Relaxed structures from a DFT study of the aqueous cleavage of the Ge-Si bond of Ge(OSiH3)(SiH3)2-SiH3 (a cluster model of SiGe under its native oxide) by HF2⁻; 3 further explicit waters

They can include metastable forms and fragments. Learned potentials proposed many of the starting structures.

The reactants' complex (2 F, 1 Ge, 19 H, 4 O and 4 Si atoms, charge -1, singlet), relaxed in B3LYP-D4 in a continuum of water:
30
pbc="F F F"
Si -1.162 -1.805 -0.68
O -0.383 -0.589 0.13
Ge 0.614 -0.635 1.711
Si 2.679 -1.69 1.081
Si -0.692 -1.899 3.285
Si 0.853 1.671 2.34
F -0.718 3.021 -2.111
F -1.73 2.265 -4.037
O -0.114 -0.034 -4.115
O 1.055 1.002 -1.763
O -1.921 1.831 0.011
H -0.198 -2.594 -1.485
H -2.172 -1.185 -1.567
H -1.828 -2.709 0.293
H 3.403 -0.846 0.098
H 3.517 -1.876 2.292
H 2.383 -3.012 0.473
H -0.633 -3.353 2.992
H -0.136 -1.648 4.639
H -2.102 -1.437 3.231
H 1.92 1.729 3.372
H 1.254 2.48 1.164
H -0.41 2.194 2.914
H -1.271 2.634 -3.146
H -0.752 0.701 -4.213
H 0.382 0.22 -3.304
H 0.484 1.798 -1.855
H 0.607 0.47 -1.076
H -1.421 0.995 0.07
H -1.508 2.302 -0.746

The products' complex (2 F, 1 Ge, 19 H, 4 O and 4 Si atoms, charge -1, singlet), relaxed in B3LYP-D4 in a continuum of water:
30
pbc="F F F"
Si -0.999 -3.422 0.091
O -0.062 -2.118 -0.285
Ge -0.43 -0.335 -0.041
Si 0.71 0.593 1.846
Si -2.207 0.503 -1.407
Si 1.051 3.288 -1.384
F -1.876 -0.917 1.266
F 0.954 0.097 -1.344
O -3.47 0.862 2.437
O 3.555 -0.151 -0.879
O 2.671 -2.525 0.376
H -0.364 -4.587 -0.579
H -1.038 -3.7 1.548
H -2.384 -3.284 -0.423
H 2.034 1.159 1.49
H -0.135 1.665 2.43
H 0.889 -0.483 2.854
H -3.141 -0.613 -1.704
H -2.936 1.551 -0.649
H -1.711 1.079 -2.681
H 1.056 4.774 -1.386
H 0.776 2.809 -2.758
H -0.013 2.826 -0.46
H 3.795 0.53 -0.233
H -3.65 1.52 1.75
H -2.878 0.206 1.997
H 2.373 2.806 -0.921
H 2.601 0.014 -1.072
H 3.097 -1.729 -0.01
H 1.729 -2.419 0.13

An intermediate (2 F, 1 Ge, 19 H, 4 O and 4 Si atoms, charge -1, singlet), relaxed in B3LYP-D4 in a continuum of water:
30
pbc="F F F"
Si -1.961 -2.496 -1.701
O -1.094 -1.125 -1.515
Ge -0.94 0.05 0.022
Si -0.031 1.941 -1.121
Si -3.22 0.33 0.683
Si 0.348 -1.338 1.471
F -0.704 1.399 1.938
F 3.337 1.533 1.18
O 1.465 2.516 2.278
O 3.291 -0.538 -0.61
O 1.433 -1.052 -2.644
H -2.382 -3.044 -0.38
H -3.189 -2.265 -2.51
H -1.14 -3.524 -2.397
H 1.446 2.019 -1.009
H -0.612 3.188 -0.561
H -0.388 1.865 -2.563
H -4.142 -0.391 -0.238
H -3.439 -0.197 2.055
H -3.589 1.77 0.664
H 0.778 -2.58 0.77
H -0.496 -1.742 2.628
H 1.553 -0.652 1.993
H 3.475 -1.326 -0.077
H 0.555 2.045 2.132
H 1.351 3.43 1.973
H 2.493 1.958 1.643
H 3.242 0.198 0.037
H 0.531 -1.112 -2.256
H 2.028 -0.858 -1.887
